Relaxed structures: amorphous Y0.6B0.4O1.5 on GaN

The learned potential PET-MAD made the insulator by melting and quenching. DFT then relaxed each cell, the stacks only partly.

A periodic stack with two interfaces, and hydrogen caps where the channel is cut (B18Ga120H18N120O78Y28), relaxed in r2SCAN:
382
Lattice="9.5674 5.5237 0 -9.5674 5.5237 0 0 0 45.6492" pbc="T T T"
Ga 0.074 0.128 0.034
Ga 6.46 5.539 0.012
Ga -3.162 5.578 0.032
Ga 0.024 5.558 -0.004
Ga 1.491 8.421 -0.001
Ga -1.553 2.783 0.07
Ga -1.615 8.251 0.101
Ga 1.604 2.793 0.208
N -3.158 1.86 0.639
N -4.752 4.618 0.567
N -1.579 4.639 0.642
N -7.916 4.714 0.625
N 1.633 4.666 0.639
N 4.798 4.686 0.59
N -6.339 7.378 0.639
N 3.138 7.445 0.568
N -1.506 10.127 0.612
N -3.248 7.41 0.66
N -0.013 7.378 0.691
N -0.003 1.889 0.784
Ga 3.18 7.373 2.546
Ga -3.187 1.844 2.59
Ga -7.959 4.622 2.578
Ga -4.786 4.605 2.554
Ga -1.59 4.608 2.595
Ga 1.604 4.624 2.594
Ga 4.778 4.611 2.554
Ga -6.36 7.355 2.58
Ga -3.208 7.372 2.599
Ga 0.002 7.364 2.615
Ga -1.58 10.129 2.589
Ga -0.005 1.843 2.67
N 0 0 3.237
N -4.784 2.762 3.237
N -1.595 2.762 3.237
N 1.595 2.762 3.237
N 4.784 2.762 3.237
N -6.378 5.524 3.237
N -3.189 5.524 3.237
N 0 5.524 3.237
N 3.189 5.524 3.237
N 6.378 5.524 3.237
N -1.595 8.286 3.237
N 1.595 8.286 3.237
Ga 0 0 5.194
Ga -4.784 2.762 5.194
Ga -1.595 2.762 5.194
Ga 1.595 2.762 5.194
Ga 4.784 2.762 5.194
Ga -6.378 5.524 5.194
Ga -3.189 5.524 5.194
Ga 0 5.524 5.194
Ga 3.189 5.524 5.194
Ga 6.378 5.524 5.194
Ga -1.595 8.286 5.194
Ga 1.595 8.286 5.194
N -3.189 1.841 5.834
N 0 1.841 5.834
N 3.189 1.841 5.834
N -7.973 4.603 5.834
N -4.784 4.603 5.834
N -1.595 4.603 5.834
N 1.595 4.603 5.834
N 4.784 4.603 5.834
N 7.973 4.603 5.834
N -3.189 7.365 5.834
N 0 7.365 5.834
N 3.189 7.365 5.834
Ga -3.189 1.841 7.791
Ga 0 1.841 7.791
Ga 3.189 1.841 7.791
Ga -7.973 4.603 7.791
Ga -4.784 4.603 7.791
Ga -1.595 4.603 7.791
Ga 1.595 4.603 7.791
Ga 4.784 4.603 7.791
Ga 7.973 4.603 7.791
Ga -3.189 7.365 7.791
Ga 0 7.365 7.791
Ga 3.189 7.365 7.791
N 0 0 8.432
N -4.784 2.762 8.432
N -1.595 2.762 8.432
N 1.595 2.762 8.432
N 4.784 2.762 8.432
N -6.378 5.524 8.432
N -3.189 5.524 8.432
N 0 5.524 8.432
N 3.189 5.524 8.432
N 6.378 5.524 8.432
N -1.595 8.286 8.432
N 1.595 8.286 8.432
Ga 0 0 10.389
Ga -4.784 2.762 10.389
Ga -1.595 2.762 10.389
Ga 1.595 2.762 10.389
Ga 4.784 2.762 10.389
Ga -6.378 5.524 10.389
Ga -3.189 5.524 10.389
Ga 0 5.524 10.389
Ga 3.189 5.524 10.389
Ga 6.378 5.524 10.389
Ga -1.595 8.286 10.389
Ga 1.595 8.286 10.389
N -3.189 1.841 11.029
N 0 1.841 11.029
N 3.189 1.841 11.029
N -7.973 4.603 11.029
N -4.784 4.603 11.029
N -1.595 4.603 11.029
N 1.595 4.603 11.029
N 4.784 4.603 11.029
N 7.973 4.603 11.029
N -3.189 7.365 11.029
N 0 7.365 11.029
N 3.189 7.365 11.029
H -3.189 1.841 12.049
H 0 1.841 12.049
H 3.189 1.841 12.049
H -7.973 4.603 12.049
H -1.595 4.603 12.049
H 4.784 4.603 12.049
H -3.189 7.365 12.049
H 0 7.365 12.049
H 3.189 7.365 12.049
H -3.189 1.841 16.009
H 0 1.841 16.009
H 3.189 1.841 16.009
H -7.973 4.603 16.009
H -1.595 4.603 16.009
H 4.784 4.603 16.009
H -3.189 7.365 16.009
H 0 7.365 16.009
H 3.189 7.365 16.009
N -3.189 1.841 17.029
N 0 1.841 17.029
N 3.189 1.841 17.029
N -7.973 4.603 17.029
N -4.784 4.603 17.029
N -1.595 4.603 17.029
N 1.595 4.603 17.029
N 4.784 4.603 17.029
N 7.973 4.603 17.029
N -3.189 7.365 17.029
N 0 7.365 17.029
N 3.189 7.365 17.029
Ga 0 0 17.669
Ga -4.784 2.762 17.669
Ga -1.595 2.762 17.669
Ga 1.595 2.762 17.669
Ga 4.784 2.762 17.669
Ga -6.378 5.524 17.669
Ga -3.189 5.524 17.669
Ga 0 5.524 17.669
Ga 3.189 5.524 17.669
Ga 6.378 5.524 17.669
Ga -1.595 8.286 17.669
Ga 1.595 8.286 17.669
N 0 0 19.626
N -4.784 2.762 19.626
N -1.595 2.762 19.626
N 1.595 2.762 19.626
N 4.784 2.762 19.626
N -6.378 5.524 19.626
N -3.189 5.524 19.626
N 0 5.524 19.626
N 3.189 5.524 19.626
N 6.378 5.524 19.626
N -1.595 8.286 19.626
N 1.595 8.286 19.626
Ga -3.189 1.841 20.266
Ga 0 1.841 20.266
Ga 3.189 1.841 20.266
Ga -7.973 4.603 20.266
Ga -4.784 4.603 20.266
Ga -1.595 4.603 20.266
Ga 1.595 4.603 20.266
Ga 4.784 4.603 20.266
Ga 7.973 4.603 20.266
Ga -3.189 7.365 20.266
Ga 0 7.365 20.266
Ga 3.189 7.365 20.266
N -3.189 1.841 22.223
N 0 1.841 22.223
N 3.189 1.841 22.223
N -7.973 4.603 22.223
N -4.784 4.603 22.223
N -1.595 4.603 22.223
N 1.595 4.603 22.223
N 4.784 4.603 22.223
N 7.973 4.603 22.223
N -3.189 7.365 22.223
N 0 7.365 22.223
N 3.189 7.365 22.223
Ga 0 0 22.863
Ga -4.784 2.762 22.863
Ga -1.595 2.762 22.863
Ga 1.595 2.762 22.863
Ga 4.784 2.762 22.863
Ga -6.378 5.524 22.863
Ga -3.189 5.524 22.863
Ga 0 5.524 22.863
Ga 3.189 5.524 22.863
Ga 6.378 5.524 22.863
Ga -1.595 8.286 22.863
Ga 1.595 8.286 22.863
N 0 0 24.82
N -4.784 2.762 24.82
N -1.595 2.762 24.82
N 1.595 2.762 24.82
N 4.784 2.762 24.82
N -6.378 5.524 24.82
N -3.189 5.524 24.82
N 0 5.524 24.82
N 3.189 5.524 24.82
N 6.378 5.524 24.82
N -1.595 8.286 24.82
N 1.595 8.286 24.82
Ga 0.01 1.864 25.444
Ga 4.792 4.606 25.45
Ga 3.172 1.831 25.452
Ga -4.789 4.597 25.486
Ga -1.611 4.609 25.466
Ga 1.597 4.599 25.478
Ga 7.962 4.596 25.471
Ga -3.183 7.352 25.481
Ga -0.01 7.361 25.484
Ga 3.195 7.356 25.462
Ga 6.371 7.364 25.477
Ga 1.603 10.101 25.457
N 0.029 1.887 27.388
N -4.843 4.559 27.437
N -1.669 4.595 27.417
N 1.588 4.586 27.434
N 4.831 4.568 27.381
N -6.431 7.295 27.384
N -3.194 7.314 27.443
N 3.204 7.282 27.387
N 6.371 7.356 27.433
N 1.578 9.996 27.419
N -1.586 10.108 27.439
N -0.068 7.306 27.451
Ga -9.535 5.532 27.86
Ga -4.806 8.234 27.927
Ga -1.595 2.751 27.973
Ga -6.438 5.463 28.035
Ga -0.048 5.455 28.019
Ga 3.231 5.456 28.036
Ga 6.388 5.515 28.108
Ga 1.583 8.102 28.097
Ga 4.738 8.233 28.104
Ga -1.631 8.26 28.124
Ga 1.638 2.757 28.177
Ga -3.276 5.484 28.166
O 0.399 0.46 29.647
O 4.486 2.617 29.726
O 3.469 4.954 29.841
O 1.688 7.476 29.812
O -1.483 2.913 29.88
O -0.173 5.011 29.879
O -6.824 5.358 29.949
O 6.543 5.683 29.928
O 4.607 8.134 29.931
O 2.057 3.003 29.992
O -3.601 5.314 29.972
O -1.699 8.399 29.959
B 3.405 3.421 30.328
B -8.157 5.356 30.35
B -0.972 4.073 30.483
Y -3.469 3.416 31.211
Y 1.696 5.61 31.179
Y 8.331 5.891 31.188
B -2.188 8.401 31.209
Y -4.942 6.586 31.349
Y 2.756 8.604 31.37
O 0.995 10.184 31.429
Y 4.944 5.419 31.521
O 3.768 3.482 31.731
O -1.411 4.26 31.759
O -2.852 7.37 31.885
O -2.063 9.528 32.042
O -5.125 4.422 32.146
O 3.33 6.672 32.088
O 6.551 6.912 32.413
O 0.411 7.474 32.413
O 1.058 4.71 33.115
Y -0.952 5.995 33.06
O -0.465 0.491 33.264
B -5.633 4.718 33.519
Y 0.352 9.347 33.537
O -5.693 6.211 33.577
O -7.008 4.11 33.672
B 6.495 6.341 33.682
O 5.646 5.314 33.949
Y -3.155 8.566 33.977
B -0.834 1.265 34.329
B 1.273 4.634 34.434
O -2.43 6.548 34.432
O -4.776 4.071 34.504
O 7.345 6.799 34.684
O -1.379 9.199 34.941
O 0.045 1.995 35.01
O 1.93 3.807 35.246
O 0.312 5.511 35.184
Y 2.573 1.546 35.292
O 1.051 7.849 35.367
O -4.661 7.9 35.566
Y -3.85 5.632 35.739
B 0.417 6.754 35.858
Y 3.041 9.035 35.867
O -8.573 5.143 36.286
O -5.957 5.54 36.449
Y -0.125 3.48 36.65
Y 5.798 5.96 36.717
O -2.253 4.4 36.913
O 4.214 7.527 36.896
B -4.44 8.131 36.93
Y -0.556 9.153 36.942
O -0.237 6.825 37.051
O 1.319 1.775 37.38
B -8.654 5.987 37.388
O -2.127 2.095 37.488
O 4.666 3.767 37.46
O -3.773 7.135 37.626
B -2.724 3.314 37.655
O 7.346 4.648 37.721
O -3.703 3.616 38.573
O 0.497 4.122 38.643
O -9.22 5.527 38.565
O 1.745 8.267 38.648
O 5.293 6.018 38.828
Y 0.673 6.311 38.995
Y 4.051 7.772 39.126
Y -3.424 5.737 39.3
Y 4.55 4.052 39.623
Y 7.415 5.772 39.599
O -1.413 6.785 39.674
Y 0.636 2.241 39.89
O -5.505 4.885 40.014
O 2.839 5.737 40.007
B -5.935 6.171 40.237
O -1.677 2.406 40.279
O -4.999 7.175 40.271
Y 1.355 9.728 40.263
O -7.249 6.35 40.605
B 2.085 4.826 40.727
B -2.84 2.933 40.758
O 2.572 3.554 40.822
B -1.191 7.253 40.939
O 5.589 7.708 41.037
O -0.5 10.682 40.987
O 6.059 4.688 41.058
O -2.878 4.262 41.194
O 0.868 5.258 41.208
O -0.092 7.991 41.242
O 2.795 8.466 41.481
O -2.077 6.753 41.886
O 0.332 2.369 42.058
Y -5.077 4.054 42.335
Y -0.91 4.354 42.444
Y 5.153 6.044 42.647
Y 2.938 2.082 42.669
Y 1.534 7.058 42.729
Y -1.03 9.937 42.893
B -2.303 6.88 43.271
B 0.138 2.018 43.46
O -6.115 5.588 43.619
O 4.468 2.995 43.747
O 3.175 5.854 43.668
O 0.044 0.581 43.831
O 6.758 5.442 43.843
O -2.859 5.749 43.809
O 0.047 5.709 43.811
O 4.984 8.109 43.776
O -1.094 2.763 43.91
O -1.93 8.035 43.875
O 0.868 8.719 43.914
O 1.373 2.589 44.066
Ga 4.758 2.846 45.536
Ga -6.318 5.572 45.502
Ga 3.191 5.591 45.53
Ga -4.761 2.754 45.604

A periodic stack with two interfaces, and hydrogen caps where the channel is cut (B18Ga120H18N120O78Y28), relaxed in r2SCAN:
382
Lattice="9.5674 5.5237 0 -9.5674 5.5237 0 0 0 45.9051" pbc="T T T"
Ga -3.247 5.508 0.047
Ga -6.365 5.479 0.123
Ga -4.778 8.283 0.34
N -1.601 4.605 0.548
N 0.002 1.803 0.609
N 1.612 4.572 0.598
N -6.385 7.35 0.645
N 0.014 7.281 0.631
N 6.387 7.347 0.644
N 3.218 7.35 0.627
N -1.581 10.088 0.585
N 1.597 10.078 0.628
N -4.786 4.569 0.722
N 4.797 4.603 0.654
N -3.18 7.35 0.659
Ga -1.583 4.603 2.54
Ga -3.187 1.845 2.578
Ga -0.005 1.834 2.563
Ga 3.167 1.837 2.632
Ga -4.781 4.589 2.631
Ga 1.591 4.605 2.551
Ga 4.784 4.629 2.624
Ga 0.008 7.345 2.567
Ga -3.168 7.356 2.634
Ga 3.194 7.37 2.57
Ga -1.59 10.125 2.555
Ga 1.583 10.113 2.583
N 0 0 3.237
N -4.784 2.762 3.237
N -1.595 2.762 3.237
N 1.595 2.762 3.237
N 4.784 2.762 3.237
N -6.378 5.524 3.237
N -3.189 5.524 3.237
N 0 5.524 3.237
N 3.189 5.524 3.237
N 6.378 5.524 3.237
N -1.595 8.286 3.237
N 1.595 8.286 3.237
Ga 0 0 5.194
Ga -4.784 2.762 5.194
Ga -1.595 2.762 5.194
Ga 1.595 2.762 5.194
Ga 4.784 2.762 5.194
Ga -6.378 5.524 5.194
Ga -3.189 5.524 5.194
Ga 0 5.524 5.194
Ga 3.189 5.524 5.194
Ga 6.378 5.524 5.194
Ga -1.595 8.286 5.194
Ga 1.595 8.286 5.194
N -3.189 1.841 5.835
N 0 1.841 5.835
N 3.189 1.841 5.835
N -7.973 4.603 5.835
N -4.784 4.603 5.835
N -1.595 4.603 5.835
N 1.595 4.603 5.835
N 4.784 4.603 5.835
N 7.973 4.603 5.835
N -3.189 7.365 5.835
N 0 7.365 5.835
N 3.189 7.365 5.835
Ga -3.189 1.841 7.791
Ga 0 1.841 7.791
Ga 3.189 1.841 7.791
Ga -7.973 4.603 7.791
Ga -4.784 4.603 7.791
Ga -1.595 4.603 7.791
Ga 1.595 4.603 7.791
Ga 4.784 4.603 7.791
Ga 7.973 4.603 7.791
Ga -3.189 7.365 7.791
Ga 0 7.365 7.791
Ga 3.189 7.365 7.791
N 0 0 8.432
N -4.784 2.762 8.432
N -1.595 2.762 8.432
N 1.595 2.762 8.432
N 4.784 2.762 8.432
N -6.378 5.524 8.432
N -3.189 5.524 8.432
N 0 5.524 8.432
N 3.189 5.524 8.432
N 6.378 5.524 8.432
N -1.595 8.286 8.432
N 1.595 8.286 8.432
Ga 0 0 10.389
Ga -4.784 2.762 10.389
Ga -1.595 2.762 10.389
Ga 1.595 2.762 10.389
Ga 4.784 2.762 10.389
Ga -6.378 5.524 10.389
Ga -3.189 5.524 10.389
Ga 0 5.524 10.389
Ga 3.189 5.524 10.389
Ga 6.378 5.524 10.389
Ga -1.595 8.286 10.389
Ga 1.595 8.286 10.389
N -3.189 1.841 11.029
N 0 1.841 11.029
N 3.189 1.841 11.029
N -7.973 4.603 11.029
N -4.784 4.603 11.029
N -1.595 4.603 11.029
N 1.595 4.603 11.029
N 4.784 4.603 11.029
N 7.973 4.603 11.029
N -3.189 7.365 11.029
N 0 7.365 11.029
N 3.189 7.365 11.029
H -3.189 1.841 12.049
H 0 1.841 12.049
H 3.189 1.841 12.049
H -7.973 4.603 12.049
H -1.595 4.603 12.049
H 4.784 4.603 12.049
H -3.189 7.365 12.049
H 0 7.365 12.049
H 3.189 7.365 12.049
H -3.189 1.841 16.009
H 0 1.841 16.009
H 3.189 1.841 16.009
H -7.973 4.603 16.009
H -1.595 4.603 16.009
H 4.784 4.603 16.009
H -3.189 7.365 16.009
H 0 7.365 16.009
H 3.189 7.365 16.009
N -3.189 1.841 17.029
N 0 1.841 17.029
N 3.189 1.841 17.029
N -7.973 4.603 17.029
N -4.784 4.603 17.029
N -1.595 4.603 17.029
N 1.595 4.603 17.029
N 4.784 4.603 17.029
N 7.973 4.603 17.029
N -3.189 7.365 17.029
N 0 7.365 17.029
N 3.189 7.365 17.029
Ga 0 0 17.669
Ga -4.784 2.762 17.669
Ga -1.595 2.762 17.669
Ga 1.595 2.762 17.669
Ga 4.784 2.762 17.669
Ga -6.378 5.524 17.669
Ga -3.189 5.524 17.669
Ga 0 5.524 17.669
Ga 3.189 5.524 17.669
Ga 6.378 5.524 17.669
Ga -1.595 8.286 17.669
Ga 1.595 8.286 17.669
N 0 0 19.626
N -4.784 2.762 19.626
N -1.595 2.762 19.626
N 1.595 2.762 19.626
N 4.784 2.762 19.626
N -6.378 5.524 19.626
N -3.189 5.524 19.626
N 0 5.524 19.626
N 3.189 5.524 19.626
N 6.378 5.524 19.626
N -1.595 8.286 19.626
N 1.595 8.286 19.626
Ga -3.189 1.841 20.266
Ga 0 1.841 20.266
Ga 3.189 1.841 20.266
Ga -7.973 4.603 20.266
Ga -4.784 4.603 20.266
Ga -1.595 4.603 20.266
Ga 1.595 4.603 20.266
Ga 4.784 4.603 20.266
Ga 7.973 4.603 20.266
Ga -3.189 7.365 20.266
Ga 0 7.365 20.266
Ga 3.189 7.365 20.266
N -3.189 1.841 22.223
N 0 1.841 22.223
N 3.189 1.841 22.223
N -7.973 4.603 22.223
N -4.784 4.603 22.223
N -1.595 4.603 22.223
N 1.595 4.603 22.223
N 4.784 4.603 22.223
N 7.973 4.603 22.223
N -3.189 7.365 22.223
N 0 7.365 22.223
N 3.189 7.365 22.223
Ga 0 0 22.863
Ga -4.784 2.762 22.863
Ga -1.595 2.762 22.863
Ga 1.595 2.762 22.863
Ga 4.784 2.762 22.863
Ga -6.378 5.524 22.863
Ga -3.189 5.524 22.863
Ga 0 5.524 22.863
Ga 3.189 5.524 22.863
Ga 6.378 5.524 22.863
Ga -1.595 8.286 22.863
Ga 1.595 8.286 22.863
N 0 0 24.82
N -4.784 2.762 24.82
N -1.595 2.762 24.82
N 1.595 2.762 24.82
N 4.784 2.762 24.82
N -6.378 5.524 24.82
N -3.189 5.524 24.82
N 0 5.524 24.82
N 3.189 5.524 24.82
N 6.378 5.524 24.82
N -1.595 8.286 24.82
N 1.595 8.286 24.82
Ga 1.601 4.602 25.448
Ga -0.011 7.382 25.429
Ga -3.194 1.847 25.516
Ga 3.189 1.846 25.46
Ga -0.006 1.867 25.483
Ga -4.784 4.587 25.485
Ga -1.616 4.595 25.466
Ga 4.796 4.616 25.479
Ga 7.98 4.613 25.497
Ga -3.189 7.377 25.483
Ga 3.193 7.364 25.48
Ga 1.595 10.119 25.473
N 3.184 1.852 27.399
N -0.012 1.96 27.437
N -4.802 4.564 27.449
N -1.675 4.636 27.422
N 1.58 4.637 27.383
N 4.827 4.666 27.423
N -0.059 7.409 27.35
N 3.167 7.357 27.436
N -3.212 1.878 27.474
N 8.045 4.665 27.454
N -3.209 7.422 27.45
N 1.613 10.09 27.45
Ga -0.05 5.552 27.859
Ga 0.1 0.128 28.047
Ga -6.38 5.529 28.016
Ga -3.263 5.572 28.05
Ga 1.547 8.216 28.029
Ga 1.615 2.814 28.08
Ga 4.755 2.831 28.057
Ga 3.191 5.523 28.063
Ga 6.44 5.566 28.136
Ga -1.602 8.339 28.114
Ga -1.641 2.815 28.183
Ga 4.733 8.248 28.195
O -0.247 5.752 29.687
O 0.555 0.46 29.813
O 1.378 7.602 29.848
O 2.058 3.019 29.885
O 4.538 3.118 29.885
O 3.136 5.221 29.89
O -6.173 5.631 29.878
O 6.863 5.726 29.936
O -3.707 5.878 29.893
O -1.827 3.032 30.004
O 4.506 7.968 30.04
O -1.643 8.502 29.963
B 3.257 3.835 30.315
B 0.596 6.585 30.364
B -4.962 5.877 30.456
Y -0.916 10.432 30.888
Y 6.208 7.334 31.273
Y -3.291 7.894 31.403
Y 2.123 1.455 31.478
Y -1.087 4.532 31.478
Y 3.006 7.038 31.512
O 0.748 6.273 31.702
O 3.251 3.689 31.78
O -5.055 6.308 31.773
O 4.633 5.583 32.189
O -8.614 5.279 32.415
O -2.047 6.386 32.379
B 4.309 4.305 32.505
O -2.664 3.519 32.593
O -1.814 9.232 32.584
O 1.632 8.56 32.754
O 0.095 3.167 32.858
O 7.668 6.043 32.938
O 4.412 8.091 32.99
B 1.835 9.894 32.972
Y -0.355 7.603 33.225
O 5.001 3.488 33.386
Y -4.341 4.851 33.43
B 7.871 4.779 33.509
O 2.086 2.242 33.769
B 1.091 3.173 33.805
O -6.702 4.882 33.762
B 4.758 7.815 34.292
Y -1.852 2.385 34.351
O -1.219 9.963 34.721
O 0.074 6.28 34.759
O -3.974 3.187 34.92
O 1.012 4.093 34.858
O 4.376 6.646 34.945
B -0.081 4.99 34.976
O -4.125 6.186 35.127
Y -7.646 6.212 35.34
O -1.251 4.403 35.467
Y -4.699 8.259 35.515
O -0.163 1.609 35.68
B 5.307 5.971 35.713
O 6.611 6.377 35.717
O 4.905 4.885 36.483
O 3.139 1.848 36.7
Y 8.333 5.482 36.737
O 1.054 10.194 36.721
Y -2.901 5.507 36.844
O -2.664 7.832 36.771
Y -0.074 3.282 37.245
B -1.385 7.684 37.199
O -0.782 6.483 37.358
B 0.771 9.186 37.549
O -0.664 8.873 37.591
O -2.316 3.208 37.734
O -4.504 4.156 37.699
B -3.666 3.09 37.922
O 1.789 4.183 38.023
O 0.092 1.545 38.517
O 1.537 8.584 38.465
O 5.37 7.543 38.598
Y 4.787 5.346 38.7
O 7.061 5.287 38.748
Y 2.404 2.089 38.836
Y 0.925 6.038 38.84
Y -5.982 3.632 39.286
O -2.899 6.148 39.277
O -0.354 4.333 39.481
O 2.994 6.698 39.472
O 4.341 3.243 39.639
O -6.136 5.799 39.737
Y -2.061 1.699 39.836
Y -1.205 9.334 40.002
O -0.751 7.005 40.087
B -1.9 6.239 40.211
B -0.022 3.586 40.556
B 2.59 6.944 40.776
B 4.284 3.792 40.948
Y -4.382 6.824 40.874
O 1.215 3.103 40.953
O 4.452 5.138 41.089
O 8.374 5.826 41.321
O 1.626 6.139 41.334
O -2.718 8.677 41.287
O -3.563 2.314 41.36
O -1.071 3.178 41.365
O 3.069 8.09 41.373
O -2.202 5.822 41.518
O 0.177 9.037 41.758
O 3.934 2.952 41.957
O -4.982 5.099 42.223
Y -0.294 6.98 42.539
Y -2.856 3.902 42.625
Y -0.073 1.752 42.8
Y 2.152 4.321 42.77
Y 4.86 6.656 42.804
Y 2.005 9.578 42.792
Y -1.796 9.872 42.945
B -4.98 5.362 43.564
O 0.239 5.31 43.878
O 1.565 2.64 44.012
O -1.58 2.693 44.02
O -4.608 2.906 44.045
O 6.324 5.526 44.038
O 0.117 10.9 43.969
O 3.389 5.484 44.052
O -3.742 5.589 44.145
O -1.542 8.024 44.071
O 1.515 8.057 44.057
O -6.216 5.426 44.178
Ga 0.038 5.467 45.715
Ga -1.603 2.729 45.849
Ga 1.578 2.735 45.843
Ga 0.03 11.003 45.835
Ga -4.76 2.762 45.864
Ga 3.198 5.525 45.865
Ga 6.39 5.527 45.873
Ga -1.547 8.214 45.881
Ga 1.593 8.203 45.871
